Relaxed structures: Cmcm CrB(021) on R-3m Bi2Te2S(0001)

8 cells of CrB(021) on 7 of Bi2Te2S(0001), with [2-12] along [41-50]; the film is strained by +0.5% and −3.0% in the plane and +0.8% along its normal. The learned potential PET-MAD placed the film on the substrate, for up to three pairs of terminations. DFT then relaxed up to 6 Å on each side of the interface, with the rest of the substrate held and the rest of the film rigid, and the same atoms of each slab alone.

The interface (80 B, 42 Bi, 80 Cr, 21 S and 42 Te atoms), relaxed in r2SCAN+rVV10:
265
Lattice="-2.1296 11.0657 0 -8.5184 -7.3771 0 0 0 53.76" pbc="T T F"
Te -6.383 -3.685 6.634
Te -8.512 0.003 6.634
Te -4.253 0.003 6.634
Te -10.642 3.692 6.634
Te -6.383 3.692 6.634
Te -2.124 3.692 6.634
Te -4.253 7.38 6.634
Bi -8.513 -2.454 8.406
Bi -4.254 -2.454 8.406
Bi -6.384 1.235 8.406
Bi -2.124 1.235 8.406
Bi -8.513 4.924 8.406
Bi -4.254 4.924 8.406
Bi -2.124 8.612 8.406
S -8.514 -4.915 10.148
S -6.384 -1.227 10.148
S -2.125 -1.227 10.148
S -8.514 2.462 10.148
S -4.254 2.462 10.148
S -6.384 6.15 10.148
S -2.125 6.15 10.148
Bi -6.389 -3.689 11.872
Bi -8.518 0 11.872
Bi -4.259 0 11.872
Bi 0 0 11.872
Bi -6.389 3.689 11.872
Bi -2.13 3.689 11.872
Bi -4.259 7.377 11.872
Te -8.518 -2.459 13.649
Te -4.259 -2.459 13.649
Te -6.389 1.23 13.649
Te -2.13 1.23 13.649
Te -8.518 4.918 13.649
Te -4.259 4.918 13.649
Te -2.13 8.607 13.649
Te -8.518 -4.918 16.829
Te -6.389 -1.229 16.829
Te -2.13 -1.23 16.829
Te -8.518 2.459 16.829
Te -4.259 2.459 16.829
Te -6.389 6.148 16.829
Te -2.13 6.148 16.829
Bi -6.389 -3.689 18.606
Bi -8.518 0 18.606
Bi -4.259 0 18.606
Bi 0 0 18.606
Bi -6.389 3.689 18.606
Bi -2.13 3.689 18.606
Bi -4.259 7.377 18.606
S -8.518 -2.459 20.336
S -4.259 -2.459 20.336
S -6.389 1.23 20.336
S -2.13 1.23 20.336
S -8.518 4.918 20.336
S -4.259 4.918 20.336
S -2.13 8.607 20.336
Bi -8.518 -4.918 22.066
Bi -6.389 -1.229 22.066
Bi -2.13 -1.23 22.066
Bi -8.518 2.459 22.066
Bi -4.259 2.459 22.066
Bi -6.389 6.148 22.066
Bi -2.13 6.148 22.066
Te -6.389 -3.689 23.843
Te -8.518 0 23.843
Te -4.259 0 23.843
Te 0 0 23.843
Te -6.389 3.689 23.843
Te -2.13 3.689 23.843
Te -4.259 7.377 23.843
Te -8.518 -2.459 27.022
Te -4.259 -2.459 27.022
Te -6.389 1.23 27.022
Te -2.13 1.23 27.022
Te -8.518 4.918 27.022
Te -4.259 4.918 27.022
Te -2.13 8.607 27.022
Bi -8.518 -4.918 28.799
Bi -6.389 -1.229 28.799
Bi -2.13 -1.23 28.799
Bi -8.518 2.459 28.799
Bi -4.259 2.459 28.799
Bi -6.389 6.148 28.799
Bi -2.13 6.148 28.799
S -4.284 7.259 30.326
S -8.471 -0.097 30.408
S -8.385 -7.238 30.531
S -6.436 -3.828 30.552
S -4.192 -0.698 30.738
S -1.969 3.962 30.721
S -6.674 3.959 30.797
Bi -5.639 1.434 31.637
Bi -8.678 5.082 31.98
Bi -2.477 8.495 32.16
Bi -3.482 -2.624 32.339
Bi -2.739 1.884 32.349
Bi -9.398 -1.623 32.411
Bi -3.144 4.16 34.349
Te -8.644 -4.371 34.562
Te -3.139 -0.452 34.666
Te -9.6 2.533 34.664
Te -6.77 6.33 34.674
Te -6.487 -1.789 34.917
Te -6.207 2.899 34.964
Te -3.366 7.31 35.04
Cr -1.752 3.148 36.635
Cr -7.62 -5.189 36.7
Cr -4.721 -0.968 36.679
Cr -7.339 -0.1 36.698
Cr -10.05 0.795 36.651
Cr -4.464 3.986 36.672
Cr -7.068 4.835 36.678
Cr -4.178 9.175 36.667
Cr -5.609 -3.625 36.803
Cr -8.229 -2.744 36.768
Cr -7.997 2.319 36.839
Cr -5.11 6.471 36.816
Cr -5.356 1.394 36.914
Cr -2.445 5.575 36.879
Cr -2.137 10.62 36.932
Cr -2.662 0.494 36.994
B -3.827 -2.791 37.486
B -9.143 -0.966 37.46
B -0.874 1.355 37.496
B -3.551 2.269 37.493
B -8.869 4.112 37.515
B -6.486 -1.885 37.589
B -6.223 3.155 37.643
B -3.321 7.345 37.587
B -8.859 -4.453 38.129
B -8.622 0.612 38.132
B -3.017 3.833 38.131
B -5.674 4.759 38.15
B -8.305 5.683 38.123
B -2.748 8.909 38.145
B -3.294 -1.244 38.167
B -5.95 -0.308 38.178
Cr -7.074 -3.575 38.9
Cr -1.486 -0.342 38.925
Cr -4.136 0.579 38.934
Cr -6.808 1.48 38.931
Cr -9.477 2.422 38.913
Cr -1.218 4.732 38.886
Cr -3.876 5.633 38.903
Cr -6.537 6.565 38.902
Cr -7.955 -6.155 39.141
Cr -5.034 -2.011 39.141
Cr -7.718 -1.081 39.131
Cr -2.102 2.151 39.127
Cr -1.845 7.209 39.146
Cr -4.517 8.138 39.135
Cr -4.757 3.058 39.156
Cr -7.441 3.987 39.171
B -6.178 -5.294 39.906
B -8.838 -4.375 39.907
B -3.253 -1.157 39.931
B -5.918 -0.236 39.932
B -8.579 0.693 39.911
B -2.977 3.919 39.913
B -5.644 4.843 39.919
B -2.721 8.988 39.923
B -5.626 -3.704 40.481
B -8.286 -2.779 40.478
B -2.696 0.449 40.49
B -5.365 1.37 40.496
B -8.023 2.286 40.495
B -2.429 5.515 40.48
B -5.095 6.44 40.483
B -2.159 10.588 40.491
Cr -3.84 -2.849 41.288
Cr -6.5 -1.924 41.285
Cr -9.161 -1 41.282
Cr -0.906 1.306 41.279
Cr -3.569 2.224 41.284
Cr -6.232 3.152 41.291
Cr -8.895 4.072 41.287
Cr -3.307 7.297 41.283
Cr -7.389 -4.494 41.474
Cr -1.799 -1.266 41.474
Cr -4.461 -0.344 41.474
Cr -7.123 0.578 41.474
Cr -9.785 1.5 41.474
Cr -1.533 3.805 41.474
Cr -4.195 4.727 41.474
Cr -6.857 5.649 41.474
B -5.606 -3.646 42.262
B -8.268 -2.724 42.262
B -2.678 0.503 42.262
B -5.34 1.425 42.262
B -8.002 2.348 42.262
B -2.412 5.575 42.262
B -5.074 6.497 42.262
B -2.145 10.647 42.262
B -7.985 -6.207 42.822
B -5.057 -2.058 42.822
B -7.719 -1.136 42.822
B -2.129 2.092 42.822
B -4.791 3.014 42.822
B -7.453 3.936 42.822
B -1.862 7.164 42.822
B -4.524 8.086 42.822
Cr -6.203 -5.368 43.595
Cr -8.865 -4.446 43.595
Cr -3.275 -1.219 43.595
Cr -5.937 -0.297 43.595
Cr -8.599 0.626 43.595
Cr -3.008 3.853 43.595
Cr -5.67 4.775 43.595
Cr -2.742 8.925 43.595
Cr -6.821 -2.853 43.79
Cr -9.483 -1.931 43.79
Cr -1.231 0.375 43.79
Cr -3.893 1.297 43.79
Cr -6.555 2.219 43.79
Cr -9.217 3.141 43.79
Cr -3.627 6.369 43.79
Cr -6.289 7.291 43.79
B -7.967 -6.16 44.615
B -5.039 -2.011 44.615
B -7.701 -1.088 44.615
B -2.111 2.139 44.615
B -4.773 3.061 44.615
B -7.435 3.983 44.615
B -1.844 7.211 44.615
B -4.506 8.133 44.615
B -7.424 -4.591 45.148
B -1.833 -1.364 45.148
B -4.495 -0.442 45.148
B -7.157 0.48 45.148
B -9.819 1.403 45.148
B -1.567 3.708 45.148
B -4.229 4.63 45.148
B -6.891 5.552 45.148
Cr -5.635 -3.734 45.877
Cr -8.297 -2.812 45.877
Cr -2.707 0.416 45.877
Cr -5.369 1.338 45.877
Cr -8.031 2.26 45.877
Cr -2.441 5.488 45.877
Cr -5.103 6.41 45.877
Cr -2.174 10.56 45.877
Cr -3.587 -2.127 46.16
Cr -6.249 -1.204 46.16
Cr -8.911 -0.282 46.16
Cr -0.658 2.023 46.16
Cr -3.321 2.945 46.16
Cr -5.982 3.867 46.16
Cr -8.645 4.789 46.16
Cr -3.054 8.017 46.16
B -7.367 -4.425 46.889
B -1.777 -1.197 46.889
B -4.439 -0.275 46.889
B -7.101 0.647 46.889
B -9.763 1.569 46.889
B -1.511 3.875 46.889
B -4.173 4.797 46.889
B -6.835 5.719 46.889
B -6.813 -2.829 47.223
B -9.475 -1.907 47.223
B -1.222 0.398 47.223
B -3.884 1.32 47.223
B -6.546 2.242 47.223
B -9.208 3.165 47.223
B -3.618 6.392 47.223
B -6.28 7.314 47.223

The strained slab of Cmcm CrB(021) alone (80 B and 80 Cr atoms), relaxed in r2SCAN+rVV10:
160
Lattice="-2.1296 11.0657 0 -8.5184 -7.3771 0 0 0 24" pbc="T T F"
Cr -7.616 -5.117 6.733
Cr -4.688 -0.968 6.733
Cr -7.35 -0.046 6.733
Cr -10.012 0.876 6.733
Cr -1.76 3.182 6.733
Cr -4.422 4.104 6.733
Cr -7.084 5.026 6.733
Cr -4.155 9.176 6.733
Cr -5.658 -3.77 6.937
Cr -8.32 -2.848 6.937
Cr -2.73 0.38 6.937
Cr -5.392 1.302 6.937
Cr -8.054 2.224 6.937
Cr -2.464 5.451 6.937
Cr -5.126 6.373 6.937
Cr -2.198 10.523 6.937
B -3.842 -2.83 7.448
B -6.504 -1.908 7.448
B -9.166 -0.986 7.448
B -0.914 1.319 7.448
B -3.576 2.242 7.448
B -6.238 3.164 7.448
B -8.9 4.086 7.448
B -3.31 7.313 7.448
B -8.899 -4.518 8.193
B -3.309 -1.291 8.193
B -5.971 -0.369 8.193
B -8.633 0.554 8.193
B -3.043 3.781 8.193
B -5.705 4.703 8.193
B -8.367 5.625 8.193
B -2.776 8.853 8.193
Cr -7.092 -3.606 8.937
Cr -1.502 -0.379 8.937
Cr -4.164 0.543 8.937
Cr -6.826 1.466 8.937
Cr -9.488 2.388 8.937
Cr -1.236 4.693 8.937
Cr -3.898 5.615 8.937
Cr -6.56 6.537 8.937
Cr -7.99 -6.197 9.144
Cr -5.062 -2.047 9.144
Cr -7.724 -1.125 9.144
Cr -2.133 2.103 9.144
Cr -4.795 3.025 9.144
Cr -7.457 3.947 9.144
Cr -1.867 7.174 9.144
Cr -4.529 8.097 9.144
B -6.205 -5.346 9.952
B -8.866 -4.424 9.952
B -3.276 -1.197 9.952
B -5.938 -0.275 9.952
B -8.6 0.647 9.952
B -3.01 3.875 9.952
B -5.672 4.797 9.952
B -2.744 8.947 9.952
B -5.647 -3.736 10.519
B -8.309 -2.814 10.519
B -2.719 0.414 10.519
B -5.38 1.336 10.519
B -8.043 2.258 10.519
B -2.452 5.485 10.519
B -5.114 6.407 10.519
B -2.186 10.557 10.519
Cr -3.859 -2.878 11.299
Cr -6.521 -1.956 11.299
Cr -9.183 -1.034 11.299
Cr -0.931 1.272 11.299
Cr -3.593 2.194 11.299
Cr -6.255 3.116 11.299
Cr -8.917 4.038 11.299
Cr -3.327 7.266 11.299
Cr -7.408 -4.518 11.504
Cr -1.818 -1.291 11.504
Cr -4.48 -0.369 11.504
Cr -7.142 0.553 11.504
Cr -9.804 1.476 11.504
Cr -1.552 3.781 11.504
Cr -4.213 4.703 11.504
Cr -6.875 5.625 11.504
B -5.624 -3.671 12.292
B -8.286 -2.748 12.292
B -2.696 0.479 12.292
B -5.358 1.401 12.292
B -8.02 2.323 12.292
B -2.43 5.551 12.292
B -5.092 6.473 12.292
B -2.164 10.623 12.292
B -8.004 -6.232 12.852
B -5.075 -2.082 12.852
B -7.737 -1.16 12.852
B -2.147 2.068 12.852
B -4.809 2.99 12.852
B -7.471 3.912 12.852
B -1.881 7.139 12.852
B -4.543 8.061 12.852
Cr -8.883 -4.471 13.625
Cr -3.293 -1.243 13.625
Cr -5.955 -0.321 13.625
Cr -8.617 0.601 13.625
Cr -3.027 3.829 13.625
Cr -5.689 4.751 13.625
Cr -8.351 5.673 13.625
Cr -2.761 8.901 13.625
Cr -6.84 -2.877 13.82
Cr -9.502 -1.955 13.82
Cr -1.25 0.35 13.82
Cr -3.912 1.272 13.82
Cr -6.574 2.195 13.82
Cr -9.236 3.117 13.82
Cr -3.645 6.344 13.82
Cr -6.308 7.266 13.82
B -7.986 -6.184 14.645
B -5.057 -2.035 14.645
B -7.719 -1.113 14.645
B -2.129 2.115 14.645
B -4.791 3.037 14.645
B -7.453 3.959 14.645
B -1.863 7.187 14.645
B -4.525 8.109 14.645
B -7.442 -4.616 15.178
B -1.852 -1.388 15.178
B -4.514 -0.466 15.178
B -7.176 0.456 15.178
B -9.838 1.378 15.178
B -1.586 3.683 15.178
B -4.248 4.606 15.178
B -6.91 5.528 15.178
Cr -5.653 -3.758 15.906
Cr -8.315 -2.836 15.906
Cr -2.725 0.392 15.906
Cr -5.387 1.314 15.906
Cr -8.049 2.236 15.906
Cr -2.459 5.463 15.906
Cr -5.121 6.386 15.906
Cr -2.193 10.535 15.906
Cr -3.605 -2.151 16.19
Cr -6.267 -1.229 16.19
Cr -8.929 -0.307 16.19
Cr -0.677 1.999 16.19
Cr -3.339 2.921 16.19
Cr -6.001 3.843 16.19
Cr -8.663 4.765 16.19
Cr -3.073 7.993 16.19
B -7.386 -4.449 16.919
B -1.796 -1.221 16.919
B -4.458 -0.299 16.919
B -7.12 0.623 16.919
B -9.782 1.545 16.919
B -1.53 3.85 16.919
B -4.192 4.773 16.919
B -6.854 5.695 16.919
B -6.831 -2.854 17.252
B -9.493 -1.932 17.252
B -1.241 0.374 17.252
B -3.903 1.296 17.252
B -6.565 2.218 17.252
B -9.227 3.14 17.252
B -3.637 6.368 17.252
B -6.299 7.29 17.252

The interface (80 B, 42 Bi, 80 Cr, 21 S and 42 Te atoms), relaxed in r2SCAN+rVV10:
265
Lattice="-2.1296 11.0657 0 -8.5184 -7.3771 0 0 0 56" pbc="T T F"
Te -6.383 -3.685 7.396
Te -8.512 0.003 7.396
Te -4.253 0.003 7.396
Te -10.642 3.692 7.396
Te -6.383 3.692 7.396
Te -2.124 3.692 7.396
Te -4.253 7.38 7.396
Bi -8.513 -2.454 9.168
Bi -4.254 -2.454 9.168
Bi -6.384 1.235 9.168
Bi -2.124 1.235 9.168
Bi -8.513 4.924 9.168
Bi -4.254 4.924 9.168
Bi -2.124 8.612 9.168
S -8.514 -4.915 10.91
S -6.384 -1.227 10.91
S -2.125 -1.227 10.91
S -8.514 2.462 10.91
S -4.254 2.462 10.91
S -6.384 6.15 10.91
S -2.125 6.15 10.91
Bi -6.389 -3.689 12.634
Bi -8.518 0 12.634
Bi -4.259 0 12.634
Bi 0 0 12.634
Bi -6.389 3.689 12.634
Bi -2.13 3.689 12.634
Bi -4.259 7.377 12.634
Te -8.518 -2.459 14.411
Te -4.259 -2.459 14.411
Te -6.389 1.23 14.411
Te -2.13 1.23 14.411
Te -8.518 4.918 14.411
Te -4.259 4.918 14.411
Te -2.13 8.607 14.411
Te -8.518 -4.918 17.591
Te -6.389 -1.229 17.591
Te -2.13 -1.23 17.591
Te -8.518 2.459 17.591
Te -4.259 2.459 17.591
Te -6.389 6.148 17.591
Te -2.13 6.148 17.591
Bi -6.389 -3.689 19.368
Bi -8.518 0 19.368
Bi -4.259 0 19.368
Bi 0 0 19.368
Bi -6.389 3.689 19.368
Bi -2.13 3.689 19.368
Bi -4.259 7.377 19.368
S -8.518 -2.459 21.098
S -4.259 -2.459 21.098
S -6.389 1.23 21.098
S -2.13 1.23 21.098
S -8.518 4.918 21.098
S -4.259 4.918 21.098
S -2.13 8.607 21.098
Bi -8.518 -4.918 22.828
Bi -6.389 -1.229 22.828
Bi -2.13 -1.23 22.828
Bi -8.518 2.459 22.828
Bi -4.259 2.459 22.828
Bi -6.389 6.148 22.828
Bi -2.13 6.148 22.828
Te -6.389 -3.689 24.605
Te -8.518 0 24.605
Te -4.259 0 24.605
Te 0 0 24.605
Te -6.389 3.689 24.605
Te -2.13 3.689 24.605
Te -4.259 7.377 24.605
Te -8.518 -2.459 27.785
Te -4.259 -2.459 27.785
Te -6.389 1.23 27.785
Te -2.13 1.23 27.785
Te -8.518 4.918 27.785
Te -4.259 4.918 27.785
Te -2.13 8.607 27.785
Bi -8.518 -4.918 29.562
Bi -6.389 -1.229 29.562
Bi -2.13 -1.23 29.562
Bi -8.518 2.459 29.562
Bi -4.259 2.459 29.562
Bi -6.389 6.148 29.562
Bi -2.13 6.148 29.562
S -4.254 0.005 30.988
S -6.405 3.618 31.06
S -6.431 -3.686 31.199
S -8.448 0.051 31.231
S -2.146 3.645 31.231
Bi -10.086 4.162 32.267
S -5.23 6.63 32.465
Bi -2.641 7.194 32.615
S -3.298 9.678 32.738
Bi -5.078 -3.115 33.378
Bi -1.644 2.365 33.448
Bi -7.213 3.466 33.496
Bi -4.154 0.046 33.551
Bi -7.355 0.391 33.59
Te -8.052 -2.551 35.969
Te -9.74 1.497 36.054
Te -7.968 5.601 36.193
Te -1.348 0.52 36.341
Te -5.864 1.515 36.348
Te -3.665 -2.834 36.375
Te -3.405 4.987 36.353
B -8.938 -3.758 37.638
B -6.717 -1.853 37.63
B -2.518 1.861 37.649
B -6.69 4.504 37.615
B -4.604 6.414 37.606
B -4.607 -0.025 37.673
B -8.797 2.724 37.661
B -2.534 8.178 37.688
Cr -2.363 3.801 38.441
Cr -6.623 6.568 38.376
Cr -2.323 10.223 38.363
Cr -4.821 -1.927 38.52
Cr -8.74 -1.723 38.455
Cr -6.586 0.093 38.476
Cr -4.46 1.946 38.495
Cr -8.741 4.688 38.466
Cr -4.447 8.407 38.488
Cr -6.977 -3.804 38.577
Cr -2.713 -0.085 38.606
Cr -9.085 0.793 38.635
Cr -0.584 1.746 38.626
Cr -6.926 2.635 38.562
Cr -4.844 4.516 38.605
Cr -2.718 6.345 38.627
B -8.924 -3.677 39.365
B -6.79 -1.856 39.364
B -4.648 -0.002 39.409
B -2.523 1.858 39.387
B -8.91 2.75 39.38
B -6.796 4.603 39.352
B -4.669 6.46 39.353
B -2.51 8.31 39.401
B -10.028 4.017 39.933
B -1.499 4.961 39.946
B -7.89 5.877 39.929
B -5.758 7.728 39.937
B -3.608 9.595 39.937
B -7.88 -0.583 39.953
B -5.754 1.265 39.968
B -3.619 3.13 39.954
Cr -7.724 -5.059 40.678
Cr -5.604 -3.216 40.666
Cr -3.465 -1.378 40.688
Cr -1.348 0.491 40.703
Cr -7.733 1.394 40.694
Cr -5.605 3.245 40.697
Cr -3.479 5.099 40.7
Cr -1.339 6.933 40.697
Cr -8.092 -2.493 40.937
Cr -8.09 3.959 40.942
Cr -5.961 5.806 40.907
Cr -3.827 7.653 40.945
Cr -5.961 -0.653 40.953
Cr -3.828 1.205 40.952
Cr -10.223 2.128 40.957
Cr -1.696 3.046 40.952
B -7.93 -0.522 41.718
B -5.803 1.325 41.721
B -3.675 3.175 41.717
B -10.06 4.095 41.71
B -1.544 5.013 41.716
B -7.929 5.936 41.702
B -5.807 7.775 41.705
B -3.675 9.624 41.714
B -6.9 -3.858 42.264
B -4.774 -2.019 42.266
B -2.647 -0.175 42.273
B -9.031 0.753 42.273
B -0.509 1.677 42.274
B -6.906 2.597 42.273
B -4.779 4.443 42.271
B -2.644 6.285 42.275
Cr -8.879 -3.732 43.066
Cr -6.749 -1.888 43.066
Cr -4.619 -0.044 43.066
Cr -2.49 1.801 43.066
Cr -8.879 2.723 43.066
Cr -6.749 4.567 43.066
Cr -4.619 6.411 43.066
Cr -2.49 8.256 43.066
Cr -7.1 -5.78 43.267
Cr -4.971 -3.936 43.267
Cr -2.841 -2.091 43.267
Cr -9.23 -1.169 43.267
Cr -0.712 -0.247 43.267
Cr -7.1 0.675 43.267
Cr -4.971 2.519 43.267
Cr -2.841 4.364 43.267
B -6.941 -3.815 44.053
B -4.812 -1.971 44.053
B -2.682 -0.126 44.053
B -9.071 0.796 44.053
B -0.552 1.718 44.053
B -6.941 2.64 44.053
B -4.812 4.484 44.053
B -2.682 6.328 44.053
B -8.04 -2.547 44.611
B -5.91 -0.703 44.611
B -3.781 1.142 44.611
B -10.17 2.064 44.611
B -1.651 2.986 44.611
B -8.04 3.908 44.611
B -5.91 5.752 44.611
B -3.781 7.597 44.611
Cr -7.878 -0.581 45.369
Cr -5.748 1.263 45.369
Cr -3.619 3.107 45.369
Cr -10.008 4.029 45.369
Cr -1.489 4.952 45.369
Cr -7.878 5.874 45.369
Cr -5.748 7.718 45.369
Cr -3.619 9.562 45.369
Cr -8.24 -4.466 45.61
Cr -6.11 -2.621 45.61
Cr -3.981 -0.777 45.61
Cr -1.851 1.067 45.61
Cr -8.24 1.989 45.61
Cr -6.11 3.833 45.61
Cr -3.981 5.678 45.61
Cr -1.851 7.522 45.61
B -8.086 -2.492 46.385
B -5.957 -0.647 46.385
B -3.827 1.197 46.385
B -10.216 2.119 46.385
B -1.698 3.041 46.385
B -8.086 3.963 46.385
B -5.957 5.808 46.385
B -3.827 7.652 46.385
B -7.065 -5.822 46.905
B -4.935 -3.978 46.905
B -2.806 -2.133 46.905
B -9.195 -1.211 46.905
B -0.676 -0.289 46.905
B -7.065 0.633 46.905
B -4.935 2.477 46.905
B -2.806 4.322 46.905
Cr -6.886 -3.878 47.721
Cr -4.756 -2.034 47.721
Cr -2.627 -0.189 47.721
Cr -9.015 0.733 47.721
Cr -0.497 1.655 47.721
Cr -6.886 2.577 47.721
Cr -4.756 4.421 47.721
Cr -2.627 6.266 47.721
Cr -7.255 -1.297 47.898
Cr -5.125 0.547 47.898
Cr -2.996 2.392 47.898
Cr -9.385 3.314 47.898
Cr -0.866 4.236 47.898
Cr -7.255 5.158 47.898
Cr -5.125 7.002 47.898
Cr -2.996 8.847 47.898
B -7.118 -5.762 48.62
B -4.989 -3.918 48.62
B -2.859 -2.074 48.62
B -9.248 -1.151 48.62
B -0.729 -0.229 48.62
B -7.118 0.693 48.62
B -4.989 2.537 48.62
B -2.859 4.381 48.62

The strained slab of Cmcm CrB(021) alone (80 B and 80 Cr atoms), relaxed in r2SCAN+rVV10:
160
Lattice="-2.1296 11.0657 0 -8.5184 -7.3771 0 0 0 24" pbc="T T F"
B -8.848 -3.799 6.524
B -6.719 -1.955 6.524
B -4.589 -0.111 6.524
B -2.46 1.734 6.524
B -8.848 2.656 6.524
B -6.719 4.5 6.524
B -4.589 6.344 6.524
B -2.46 8.188 6.524
Cr -8.704 -1.813 7.254
Cr -6.575 0.031 7.254
Cr -4.445 1.875 7.254
Cr -2.315 3.72 7.254
Cr -8.704 4.642 7.254
Cr -6.575 6.486 7.254
Cr -4.445 8.33 7.254
Cr -2.315 10.175 7.254
Cr -6.959 -3.833 7.426
Cr -4.83 -1.989 7.426
Cr -2.7 -0.145 7.426
Cr -9.089 0.778 7.426
Cr -0.57 1.7 7.426
Cr -6.959 2.622 7.426
Cr -4.83 4.466 7.426
Cr -2.7 6.31 7.426
B -8.908 -3.733 8.239
B -6.778 -1.889 8.239
B -4.649 -0.044 8.239
B -2.519 1.8 8.239
B -8.908 2.722 8.239
B -6.778 4.566 8.239
B -4.649 6.411 8.239
B -2.519 8.255 8.239
B -7.886 -0.608 8.766
B -5.756 1.236 8.766
B -3.627 3.08 8.766
B -10.015 4.003 8.766
B -1.497 4.925 8.766
B -7.886 5.847 8.766
B -5.756 7.691 8.766
B -3.627 9.536 8.766
Cr -7.731 -5.092 9.526
Cr -5.601 -3.248 9.526
Cr -3.472 -1.404 9.526
Cr -1.342 0.44 9.526
Cr -7.731 1.363 9.526
Cr -5.601 3.207 9.526
Cr -3.472 5.051 9.526
Cr -1.342 6.895 9.526
Cr -8.096 -2.516 9.783
Cr -5.966 -0.672 9.783
Cr -3.837 1.172 9.783
Cr -10.226 2.094 9.783
Cr -1.707 3.016 9.783
Cr -8.096 3.939 9.783
Cr -5.966 5.783 9.783
Cr -3.837 7.627 9.783
B -7.937 -0.548 10.542
B -5.807 1.296 10.542
B -3.678 3.14 10.542
B -10.066 4.062 10.542
B -1.548 4.984 10.542
B -7.937 5.907 10.542
B -5.807 7.751 10.542
B -3.678 9.595 10.542
B -6.907 -3.89 11.104
B -4.778 -2.046 11.104
B -2.648 -0.202 11.104
B -9.037 0.72 11.104
B -0.519 1.643 11.104
B -6.907 2.565 11.104
B -4.778 4.409 11.104
B -2.648 6.253 11.104
Cr -8.883 -3.763 11.9
Cr -6.753 -1.918 11.9
Cr -4.624 -0.074 11.9
Cr -2.494 1.77 11.9
Cr -8.883 2.692 11.9
Cr -6.753 4.537 11.9
Cr -4.624 6.381 11.9
Cr -2.494 8.225 11.9
Cr -7.105 -5.81 12.102
Cr -4.975 -3.966 12.102
Cr -2.846 -2.122 12.102
Cr -9.234 -1.2 12.102
Cr -0.716 -0.278 12.102
Cr -7.105 0.645 12.102
Cr -4.975 2.489 12.102
Cr -2.846 4.333 12.102
B -6.945 -3.845 12.887
B -4.816 -2.001 12.887
B -2.686 -0.157 12.887
B -9.075 0.765 12.887
B -0.557 1.687 12.887
B -6.945 2.61 12.887
B -4.816 4.454 12.887
B -2.686 6.298 12.887
B -8.044 -2.577 13.446
B -5.915 -0.733 13.446
B -3.785 1.111 13.446
B -10.174 2.034 13.446
B -1.655 2.956 13.446
B -8.044 3.878 13.446
B -5.915 5.722 13.446
B -3.785 7.566 13.446
Cr -7.882 -0.612 14.203
Cr -5.753 1.233 14.203
Cr -3.623 3.077 14.203
Cr -10.012 3.999 14.203
Cr -1.494 4.921 14.203
Cr -7.882 5.843 14.203
Cr -5.753 7.688 14.203
Cr -3.623 9.532 14.203
Cr -8.244 -4.496 14.444
Cr -6.115 -2.652 14.444
Cr -3.985 -0.808 14.444
Cr -1.855 1.037 14.444
Cr -8.244 1.959 14.444
Cr -6.115 3.803 14.444
Cr -3.985 5.647 14.444
Cr -1.855 7.492 14.444
B -8.091 -2.522 15.219
B -5.961 -0.678 15.219
B -3.832 1.167 15.219
B -10.22 2.089 15.219
B -1.702 3.011 15.219
B -8.091 3.933 15.219
B -5.961 5.777 15.219
B -3.831 7.622 15.219
B -7.069 -5.852 15.74
B -4.94 -4.008 15.74
B -2.81 -2.164 15.74
B -9.199 -1.242 15.74
B -0.68 -0.32 15.74
B -7.069 0.603 15.74
B -4.94 2.447 15.74
B -2.81 4.291 15.74
Cr -6.89 -3.908 16.556
Cr -4.76 -2.064 16.556
Cr -2.631 -0.22 16.556
Cr -9.02 0.702 16.556
Cr -0.501 1.625 16.556
Cr -6.89 2.547 16.556
Cr -4.76 4.391 16.556
Cr -2.631 6.235 16.556
Cr -7.259 -1.327 16.732
Cr -5.13 0.517 16.732
Cr -3 2.361 16.732
Cr -9.389 3.283 16.732
Cr -0.871 4.205 16.732
Cr -7.259 5.128 16.732
Cr -5.13 6.972 16.732
Cr -3 8.816 16.732
B -7.122 -5.792 17.455
B -4.993 -3.948 17.455
B -2.863 -2.104 17.455
B -9.252 -1.182 17.455
B -0.734 -0.26 17.455
B -7.122 0.663 17.455
B -4.993 2.507 17.455
B -2.863 4.351 17.455
